Relaxed point defects in Hf2Ta3Si4 (P41212)

Each is one defect in a periodic cell, named by the atoms that it adds and removes. Nearby atoms may have rearranged, and its site needn't be the most stable one. Unless it was free, the lattice is the bulk crystal's, which may come from another functional.

One interstitial H atom (HHf16Si32Ta24), relaxed in r2SCAN with the lattice free:
73
Lattice="-6.8205 -6.8205 0 0.0037 6.8168 -12.5696 13.6516 13.6303 -25.145" pbc="T T T"
Si 11.668 17.97 -35.437
Si 6.545 11.58 -33.759
Si 9.319 15.622 -33.664
Ta 7.875 13.61 -32.99
Ta 11.285 17.059 -33.004
Ta 5.676 12.47 -31.429
Hf 10.243 14.73 -31.056
Si 5.475 9.92 -30.623
Si 8.254 12.703 -30.518
Hf 6.836 11.314 -28.665
Ta 4.584 9.058 -28.288
Hf 9.143 13.627 -27.908
Si 7.134 8.851 -27.479
Ta 9.212 10.198 -26.715
Ta 12.604 13.641 -26.704
Si 7.762 12.206 -26.056
Si 3.715 8.168 -25.949
Hf 5.713 10.215 -25.529
Ta 1.17 7.97 -25.145
Hf 10.247 12.529 -24.749
Si 8.142 10.504 -24.325
Si 5.409 7.732 -24.233
Ta 3.396 9.179 -23.56
Ta 6.846 12.595 -23.59
Si 4.836 11.147 -22.913
Si 2.053 7.109 -22.803
Hf 6.818 9.111 -22.374
Ta 9.079 11.379 -22.008
Hf 4.517 6.816 -21.614
Si -0.292 4.765 -21.199
Si 2.491 8.803 -21.087
Ta 1.047 6.788 -20.419
Ta 4.457 10.244 -20.444
Si 5.904 8.232 -19.773
Si 3.118 5.446 -19.664
Hf 7.928 10.223 -19.244
Ta -1.149 5.655 -18.862
Hf 3.42 7.911 -18.477
Si -1.357 3.1 -18.057
Si 1.429 5.887 -17.948
Ta 3.441 4.439 -17.277
Ta 6.806 7.85 -17.303
Si 2 2.473 -16.634
Si 4.783 6.511 -16.522
Hf 0.013 4.499 -16.107
Ta -2.245 2.242 -15.714
Hf 2.308 6.8 -15.347
Si 0.305 2.036 -14.918
Si 4.344 4.819 -14.808
Ta 2.376 3.378 -14.161
Ta 5.792 6.829 -14.131
Si 0.929 5.392 -13.488
Si -3.12 1.304 -13.396
Hf -1.094 3.409 -12.973
Ta -5.662 1.148 -12.573
H -3.087 3.723 -12.573
Hf 3.412 5.696 -12.192
Si 1.365 3.698 -11.772
Si -1.418 0.924 -11.665
Ta -3.426 2.374 -11.006
Ta 0.017 5.766 -11.017
Si -4.773 0.296 -10.242
Hf 0.003 2.305 -9.813
Ta 2.255 4.567 -9.433
Hf -2.309 -0.002 -9.056
Si -0.92 1.416 -7.203
Si -3.703 -1.363 -7.098
Hf 1.107 3.405 -6.665
Ta -3.385 -2.373 -4.718
Ta -0.013 1.037 -4.731
Si -4.822 -4.34 -4.057
Si -2.043 -0.293 -3.962
Si -2.474 -1.99 -2.284
